Relaxed crystal structures

SnGeTe3 (P-31m), relaxed in rev-vdW-DF2:
{"group": "P-31m", "cell": {"a": 7.215, "c": 7.032}, "sites": [["Sn", "2c", "1/3", "2/3", 0], ["Ge", "2e", 0, 0, 0.1749], ["Te", "6k", 0.3454, 0, 0.2893]]}

PtSnS3 (R3m), relaxed in rev-vdW-DF2:
{"group": "R3m", "cell": {"a": 3.694, "c": 26.333}, "sites": [["Pt", "3a", 0, 0, 0], ["S", "3a", 0, 0, 0.378], ["S", "3a", 0, 0, 0.6217], ["Sn", "3a", 0, 0, 0.7991], ["S", "3a", 0, 0, 0.1881]]}

CuSnCl3 (R3c), relaxed in r2SCAN:
{"group": "R3c", "cell": {"a": 7.008, "c": 18.778}, "sites": [["Cu", "6a", 0, 0, 0.25], ["Sn", "6a", 0, 0, 0.9913], ["Cl", "18b", 0.3438, 0.0659, 0.2371]]}

SnGeSe3 (C2/m), relaxed in rev-vdW-DF2:
{"group": "C2/m", "cell": {"a": 13.939, "b": 3.831, "c": 11.144, "beta": 110.17}, "sites": [["Ge", "4i", 0.2859, 0, 0.2664], ["Se", "4i", 0.1026, 0, 0.1556], ["Se", "4i", 0.365, 0, 0.1133], ["Se", "4i", 0.8362, 0, 0.415], ["Sn", "4i", 0.5496, 0, 0.3025]]}

SnSiS3 (C2/m), relaxed in rev-vdW-DF2:
{"group": "C2/m", "cell": {"a": 13.094, "b": 3.513, "c": 10.903, "beta": 107.39}, "sites": [["Si", "4i", 0.2744, 0, 0.2554], ["S", "4i", 0.1043, 0, 0.1569], ["S", "4i", 0.3593, 0, 0.1227], ["S", "4i", 0.8117, 0, 0.3882], ["Sn", "4i", 0.5411, 0, 0.3012]]}

SnGeS3 (C2/m), relaxed in rev-vdW-DF2:
{"group": "C2/m", "cell": {"a": 6.99, "b": 15.703, "c": 5.286, "beta": 75.42}, "sites": [["Ge", "4g", 0, 0.0946, 0], ["Sn", "4g", 0, 0.313, 0], ["S", "4i", 0.1815, 0, 0.1653], ["S", "8j", 0.8142, 0.1839, 0.2871]]}

SnSiSe3 (Cc), relaxed in rev-vdW-DF2:
{"group": "Cc", "cell": {"a": 8.455, "b": 32.486, "c": 5.987, "beta": 134.99}, "sites": [["Sn", "4a", 0.7839, 0.0471, 0.8045], ["Sn", "4a", 0.27, 0.0471, 0.79], ["Se", "4a", 0.2748, 0.0368, 0.2673], ["Se", "4a", 0.7779, 0.0368, 0.2708], ["Si", "4a", -0.0032, 0.1777, 0.4433], ["Si", "4a", -0.0038, 0.1777, 0.9427], ["Se", "4a", 0.7876, 0.1395, 0.485], ["Se", "4a", 0.2046, 0.1392, 0.4013], ["Se", "4a", 0.2162, 0.2141, -0.0874], ["Se", "4a", 0.7778, 0.2143, -0.025]]}

SnSiSe3 (Ibam), relaxed in rev-vdW-DF2:
{"group": "Ibam", "cell": {"a": 32.985, "b": 6.017, "c": 5.974}, "sites": [["Sn", "8j", 0.0398, 0.7533, 0], ["Se", "8j", 0.0446, 0.2473, 0], ["Si", "8f", 0.1793, 0, 0.25], ["Se", "8j", 0.1435, 0.7821, 0], ["Se", "8j", 0.2151, 0.2183, 0]]}

SnSiSe3 (P21/m), relaxed in rev-vdW-DF2:
{"group": "P2_1/m", "cell": {"a": 7.016, "b": 3.697, "c": 10.417, "beta": 99.96}, "sites": [["Si", "2e", 0.1955, 0.25, 0.2698], ["Se", "2e", 0.9009, 0.25, 0.1372], ["Se", "2e", 0.4249, 0.25, 0.1394], ["Se", "2e", 0.7677, 0.25, 0.5844], ["Sn", "2e", 0.2976, 0.25, 0.7203]]}

SnGeS3 (P21/m), relaxed in rev-vdW-DF2:
{"group": "P2_1/m", "cell": {"a": 6.814, "b": 3.614, "c": 9.889, "beta": 100.12}, "sites": [["Ge", "2e", 0.1937, 0.25, 0.2683], ["S", "2e", 0.8937, 0.25, 0.1372], ["S", "2e", 0.4296, 0.25, 0.1393], ["S", "2e", 0.7691, 0.25, 0.5834], ["Sn", "2e", 0.3004, 0.25, 0.7224]]}

SnSiS3 (P21/m), relaxed in rev-vdW-DF2:
{"group": "P2_1/m", "cell": {"a": 6.679, "b": 3.497, "c": 10.157, "beta": 99.59}, "sites": [["Si", "2e", 0.1927, 0.25, 0.2615], ["S", "2e", 0.9029, 0.25, 0.1395], ["S", "2e", 0.4217, 0.25, 0.1402], ["S", "2e", 0.7725, 0.25, 0.6011], ["Sn", "2e", 0.301, 0.25, 0.7218]]}

SnGeS3 (P21/m), relaxed in r2SCAN+rVV10:
{"group": "P2_1/m", "cell": {"a": 6.773, "b": 3.566, "c": 10.123, "beta": 100.25}, "sites": [["Ge", "2e", 0.1974, 0.25, 0.2661], ["S", "2e", 0.8978, 0.25, 0.1387], ["S", "2e", 0.4308, 0.25, 0.1399], ["S", "2e", 0.7651, 0.25, 0.5908], ["Sn", "2e", 0.298, 0.25, 0.7264]]}

SnGeS3 (P21/c), relaxed in rev-vdW-DF2:
{"group": "P2_1/c", "cell": {"a": 7.259, "b": 10.125, "c": 6.9, "beta": 105.1}, "sites": [["Sn", "4e", 0.1282, 0.084, 0.27], ["Ge", "4e", 0.3206, 0.7061, 0.4981], ["S", "4e", 0.0509, 0.6793, 0.9231], ["S", "4e", 0.2248, 0.5008, 0.4096], ["S", "4e", 0.4857, 0.2105, 0.6831]]}

SnGeS3 (Pnma), relaxed in rev-vdW-DF2:
{"group": "Pnma", "cell": {"a": 9.032, "b": 3.701, "c": 13.681}, "sites": [["Sn", "4c", 0.1638, 0.25, 0.0501], ["Ge", "4c", 0.4644, 0.75, 0.1617], ["S", "4c", 0.9834, 0.75, 0.112], ["S", "4c", 0.3425, 0.75, 0.9932], ["S", "4c", 0.2956, 0.25, 0.2131]]}
